Relaxed structures from a DFT study of Mo(OH)Cl4 adsorbed on Si-terminated Mo3Si(110)

They can include metastable forms and reference structures, such as a clean host or a free molecule. Learned potentials proposed many of the starting structures, and made any amorphous part.

A slab (Cl4HMo49OSi24), relaxed in rev-vdW-DF2 with the first 32 atoms held:
79
Lattice="11.9807 0 0 -3.9936 11.2955 0 0 0 25" pbc="T T F"
Si 5.99 0 6
Si 9.984 1.412 6
Si 1.997 2.824 6
Si 5.99 4.236 6
Si -1.997 5.648 6
Si 1.997 7.06 6
Si 5.99 8.472 6
Si -1.997 9.884 6
Mo 0.499 0.706 6.865
Mo 3.494 0.706 6.865
Mo -0.499 3.53 6.865
Mo 8.486 3.53 6.865
Mo 4.493 6.354 6.865
Mo 7.488 6.354 6.865
Mo 0.499 9.178 6.865
Mo 3.494 9.178 6.865
Mo 7.987 0.706 7.729
Mo 5.99 2.118 7.729
Mo 3.994 3.53 7.729
Mo 1.997 4.942 7.729
Mo 0 6.354 7.729
Mo -1.997 7.766 7.729
Mo 7.987 9.178 7.729
Mo 5.99 10.589 7.729
Mo 1.498 2.118 8.594
Mo 10.483 2.118 8.594
Mo 6.489 4.942 8.594
Mo 9.485 4.942 8.594
Mo 2.496 7.766 8.594
Mo 5.491 7.766 8.594
Mo -1.498 10.589 8.594
Mo 1.498 10.589 8.594
Si 0.018 0.01 9.443
Si 3.971 1.397 9.444
Si 7.984 2.83 9.425
Si -0.01 4.22 9.43
Si 7.987 7.047 9.444
Si 3.987 9.873 9.425
Si 3.991 5.639 9.458
Si 0.002 8.468 9.454
Mo 9.429 0.61 10.312
Mo 6.553 0.781 10.315
Mo 5.416 3.457 10.304
Mo 1.46 6.277 10.301
Mo -1.423 6.424 10.327
Mo -2.53 9.087 10.324
Mo 6.557 9.26 10.317
Mo 2.52 3.617 10.351
Mo 9.958 3.488 11.101
Mo 4.013 7.783 11.139
Mo 1.996 0.705 11.191
Mo -0.002 2.094 11.177
Mo 7.973 4.92 11.151
Mo 5.999 6.358 11.161
Mo 2.003 9.189 11.158
Mo -0.003 10.581 11.172
Mo 4.436 2.031 12.062
Mo 7.532 2.169 12.108
Mo 0.423 4.81 12.101
Mo 8.429 7.69 12.107
Mo 4.46 10.534 12.106
Mo 7.527 10.635 12.119
Mo 3.589 5.078 12.209
Mo -0.412 7.885 12.193
Si 2.016 7.038 12.648
Si 6.033 0.063 12.687
Si 9.938 1.351 12.688
Si 5.953 4.137 12.665
Si 9.918 5.714 12.656
Si 6.033 8.527 12.694
Si -2.058 9.803 12.71
Si 2.049 2.864 12.812
Cl -0.967 4.584 14.415
Mo 1.422 5.334 14.419
O 1.845 3.135 14.539
Cl 3.818 5.471 14.7
Cl 0.168 7.58 14.681
H 2.57 2.905 15.156
Cl 1.186 5.194 16.766

A slab (Cl4HMo49OSi24, net moment 0.6 μB), relaxed in rev-vdW-DF2 with the first 32 atoms held:
79
Lattice="11.9807 0 0 -3.9936 11.2955 0 0 0 25" pbc="T T F"
Si 5.99 0 6
Si 9.984 1.412 6
Si 1.997 2.824 6
Si 5.99 4.236 6
Si -1.997 5.648 6
Si 1.997 7.06 6
Si 5.99 8.472 6
Si -1.997 9.884 6
Mo 0.499 0.706 6.865
Mo 3.494 0.706 6.865
Mo -0.499 3.53 6.865
Mo 8.486 3.53 6.865
Mo 4.493 6.354 6.865
Mo 7.488 6.354 6.865
Mo 0.499 9.178 6.865
Mo 3.494 9.178 6.865
Mo 7.987 0.706 7.729
Mo 5.99 2.118 7.729
Mo 3.994 3.53 7.729
Mo 1.997 4.942 7.729
Mo 0 6.354 7.729
Mo -1.997 7.766 7.729
Mo 7.987 9.178 7.729
Mo 5.99 10.589 7.729
Mo 1.498 2.118 8.594
Mo 10.483 2.118 8.594
Mo 6.489 4.942 8.594
Mo 9.485 4.942 8.594
Mo 2.496 7.766 8.594
Mo 5.491 7.766 8.594
Mo -1.498 10.589 8.594
Mo 1.498 10.589 8.594
Si 0.019 0.012 9.432
Si 3.986 1.394 9.436
Si 7.995 2.842 9.437
Si -0.016 4.226 9.434
Si 4 5.659 9.434
Si 3.986 9.873 9.435
Si 7.987 7.055 9.459
Si -0.001 8.479 9.461
Mo 9.411 0.631 10.309
Mo 6.544 0.792 10.321
Mo 5.435 3.445 10.321
Mo 2.569 3.607 10.311
Mo 1.43 6.281 10.287
Mo -1.471 6.443 10.326
Mo -2.524 9.086 10.338
Mo 6.558 9.249 10.285
Mo 5.981 6.341 11.147
Mo 2.004 9.188 11.149
Mo 2 0.71 11.162
Mo -0.001 2.12 11.151
Mo 9.982 3.53 11.16
Mo 7.998 4.947 11.18
Mo 3.995 7.767 11.153
Mo -0.01 10.591 11.186
Mo 0.467 4.857 12.034
Mo 7.52 10.676 12.02
Mo 4.458 2.061 12.112
Mo 7.526 2.18 12.111
Mo 3.545 4.991 12.114
Mo 4.445 10.539 12.114
Mo 8.429 7.625 12.244
Mo -0.444 7.891 12.227
Si 1.985 6.953 12.645
Si 6.006 8.579 12.644
Si 6.033 0.059 12.7
Si 9.934 1.349 12.677
Si 2.049 2.89 12.679
Si 5.953 4.18 12.699
Si -1.911 5.682 12.754
Si -2.063 9.875 12.762
Mo -2.013 7.752 14.519
O -2.232 9.934 14.508
Cl 7.597 7.356 14.638
Cl 0.344 8.214 14.64
Cl -1.763 5.314 14.997
H -1.55 10.339 15.082
Cl -2.039 8.082 16.868

A slab (Cl4HMo49OSi24), relaxed in rev-vdW-DF2 with the first 32 atoms held:
79
Lattice="11.9807 0 0 -3.9936 11.2955 0 0 0 25" pbc="T T F"
Si 5.99 0 6
Si 9.984 1.412 6
Si 1.997 2.824 6
Si 5.99 4.236 6
Si -1.997 5.648 6
Si 1.997 7.06 6
Si 5.99 8.472 6
Si -1.997 9.884 6
Mo 0.499 0.706 6.865
Mo 3.494 0.706 6.865
Mo -0.499 3.53 6.865
Mo 8.486 3.53 6.865
Mo 4.493 6.354 6.865
Mo 7.488 6.354 6.865
Mo 0.499 9.178 6.865
Mo 3.494 9.178 6.865
Mo 7.987 0.706 7.729
Mo 5.99 2.118 7.729
Mo 3.994 3.53 7.729
Mo 1.997 4.942 7.729
Mo 0 6.354 7.729
Mo -1.997 7.766 7.729
Mo 7.987 9.178 7.729
Mo 5.99 10.589 7.729
Mo 1.498 2.118 8.594
Mo 10.483 2.118 8.594
Mo 6.489 4.942 8.594
Mo 9.485 4.942 8.594
Mo 2.496 7.766 8.594
Mo 5.491 7.766 8.594
Mo -1.498 10.589 8.594
Mo 1.498 10.589 8.594
Si 0.019 0.011 9.433
Si 3.986 1.395 9.435
Si 7.995 2.842 9.436
Si -0.016 4.226 9.434
Si 4 5.66 9.434
Si 3.986 9.872 9.435
Si 7.987 7.055 9.458
Si 0.001 8.479 9.461
Mo 9.41 0.631 10.309
Mo 6.544 0.792 10.322
Mo 5.435 3.445 10.321
Mo 2.569 3.607 10.31
Mo 1.431 6.282 10.287
Mo -1.471 6.442 10.326
Mo -2.523 9.086 10.337
Mo 6.558 9.248 10.286
Mo 5.981 6.342 11.148
Mo 2.004 9.187 11.149
Mo 2.001 0.711 11.161
Mo -0.001 2.12 11.152
Mo 9.982 3.53 11.159
Mo 7.998 4.945 11.179
Mo 3.995 7.766 11.155
Mo -0.009 10.591 11.185
Mo 0.467 4.857 12.033
Mo 7.52 10.676 12.019
Mo 4.459 2.062 12.113
Mo 7.525 2.179 12.112
Mo 3.545 4.992 12.115
Mo 4.445 10.539 12.114
Mo 8.434 7.627 12.245
Mo -0.449 7.889 12.231
Si 1.983 6.952 12.648
Si 6.008 8.58 12.648
Si 6.033 0.059 12.7
Si 9.932 1.349 12.677
Si 2.05 2.89 12.679
Si 5.954 4.181 12.7
Si -1.914 5.678 12.753
Si -2.062 9.88 12.76
Mo -2.002 7.758 14.497
O -2.225 9.944 14.505
Cl 7.608 7.352 14.634
Cl 0.355 8.223 14.634
Cl -1.756 5.316 14.989
H -1.532 10.346 15.068
Cl -2.026 8.084 16.85

A slab (Cl4HMo49OSi24), relaxed in rev-vdW-DF2 with the first 32 atoms held:
79
Lattice="11.9807 0 0 -3.9936 11.2955 0 0 0 25" pbc="T T F"
Si 5.99 0 6
Si 9.984 1.412 6
Si 1.997 2.824 6
Si 5.99 4.236 6
Si -1.997 5.648 6
Si 1.997 7.06 6
Si 5.99 8.472 6
Si -1.997 9.884 6
Mo 0.499 0.706 6.865
Mo 3.494 0.706 6.865
Mo -0.499 3.53 6.865
Mo 8.486 3.53 6.865
Mo 4.493 6.354 6.865
Mo 7.488 6.354 6.865
Mo 0.499 9.178 6.865
Mo 3.494 9.178 6.865
Mo 7.987 0.706 7.729
Mo 5.99 2.118 7.729
Mo 3.994 3.53 7.729
Mo 1.997 4.942 7.729
Mo 0 6.354 7.729
Mo -1.997 7.766 7.729
Mo 7.987 9.178 7.729
Mo 5.99 10.589 7.729
Mo 1.498 2.118 8.594
Mo 10.483 2.118 8.594
Mo 6.489 4.942 8.594
Mo 9.485 4.942 8.594
Mo 2.496 7.766 8.594
Mo 5.491 7.766 8.594
Mo -1.498 10.589 8.594
Mo 1.498 10.589 8.594
Si 0.013 0.005 9.436
Si 3.975 1.399 9.444
Si 7.984 2.835 9.429
Si -0.011 4.218 9.427
Si -0.004 8.463 9.446
Si 3.988 9.875 9.422
Si 3.996 5.643 9.465
Si 7.99 7.038 9.45
Mo 9.426 0.61 10.316
Mo 6.55 0.788 10.316
Mo 5.415 3.46 10.314
Mo 2.523 3.624 10.335
Mo 1.465 6.284 10.292
Mo -2.531 9.08 10.321
Mo 6.554 9.256 10.317
Mo -1.418 6.411 10.356
Mo 9.956 3.49 11.107
Mo 4.015 7.786 11.142
Mo 1.99 0.698 11.167
Mo -0.011 2.088 11.162
Mo 7.969 4.919 11.173
Mo 5.991 6.353 11.173
Mo 2.008 9.199 11.151
Mo -0.006 10.578 11.165
Mo 4.421 2.035 12.073
Mo 7.522 2.174 12.115
Mo 0.447 4.812 12.081
Mo 8.432 7.685 12.111
Mo 4.456 10.535 12.106
Mo 7.524 10.636 12.115
Mo 3.552 5.057 12.238
Mo -0.39 7.923 12.188
Si 2.029 7.062 12.641
Si 6.027 0.068 12.685
Si 9.933 1.353 12.691
Si 5.926 4.14 12.687
Si 9.922 5.704 12.691
Si 6.035 8.53 12.696
Si -2.066 9.815 12.701
Si 2.017 2.831 12.758
O -0.991 5.005 13.98
H -1.291 4.145 14.349
Mo 1.215 5.465 14.407
Cl 0.054 7.702 14.645
Cl 3.611 5.505 14.752
Cl 1.652 2.906 14.936
Cl 0.519 5.307 16.659

A slab (Cl4HMo49OSi24), relaxed in rev-vdW-DF2 with the first 32 atoms held:
79
Lattice="11.9807 0 0 -3.9936 11.2955 0 0 0 25" pbc="T T F"
Si 5.99 0 6
Si 9.984 1.412 6
Si 1.997 2.824 6
Si 5.99 4.236 6
Si -1.997 5.648 6
Si 1.997 7.06 6
Si 5.99 8.472 6
Si -1.997 9.884 6
Mo 0.499 0.706 6.865
Mo 3.494 0.706 6.865
Mo -0.499 3.53 6.865
Mo 8.486 3.53 6.865
Mo 4.493 6.354 6.865
Mo 7.488 6.354 6.865
Mo 0.499 9.178 6.865
Mo 3.494 9.178 6.865
Mo 7.987 0.706 7.729
Mo 5.99 2.118 7.729
Mo 3.994 3.53 7.729
Mo 1.997 4.942 7.729
Mo 0 6.354 7.729
Mo -1.997 7.766 7.729
Mo 7.987 9.178 7.729
Mo 5.99 10.589 7.729
Mo 1.498 2.118 8.594
Mo 10.483 2.118 8.594
Mo 6.489 4.942 8.594
Mo 9.485 4.942 8.594
Mo 2.496 7.766 8.594
Mo 5.491 7.766 8.594
Mo -1.498 10.589 8.594
Mo 1.498 10.589 8.594
Si 0.017 0.015 9.435
Si 3.988 1.401 9.438
Si 7.991 2.82 9.428
Si -0.007 4.232 9.431
Si -0.004 8.477 9.444
Si 3.984 9.875 9.438
Si 4.01 5.654 9.457
Si 7.975 7.051 9.457
Mo 9.408 0.645 10.309
Mo 6.557 0.791 10.316
Mo 5.458 3.452 10.32
Mo 2.553 3.626 10.315
Mo 1.439 6.269 10.312
Mo -1.493 6.439 10.344
Mo -2.568 9.08 10.313
Mo 6.567 9.253 10.298
Mo 10.001 3.525 11.131
Mo 8.002 4.909 11.128
Mo 3.986 7.763 11.14
Mo 1.997 0.703 11.159
Mo 0.023 2.125 11.154
Mo 6.021 6.371 11.181
Mo 1.987 9.185 11.156
Mo -0.008 10.579 11.164
Mo 4.429 2.023 12.041
Mo 0.441 4.875 12.079
Mo 3.544 5.099 12.144
Mo -0.49 7.811 12.092
Mo 4.427 10.548 12.091
Mo 7.542 10.658 12.068
Mo 7.629 2.258 12.188
Mo 8.331 7.6 12.274
Si 5.956 8.601 12.647
Si 6.04 0.098 12.688
Si 9.988 1.333 12.669
Si 2.068 2.917 12.688
Si 5.876 4.153 12.691
Si 1.917 7.022 12.685
Si -2.069 9.783 12.684
Si -1.974 5.637 12.804
Mo 7.475 5.291 14.151
O 9.625 5.153 14.446
Cl 4.835 5.633 14.521
Cl 7.752 2.813 14.604
H 9.872 4.242 14.714
Cl 7.794 7.635 14.688
Cl 7.352 5.156 16.51
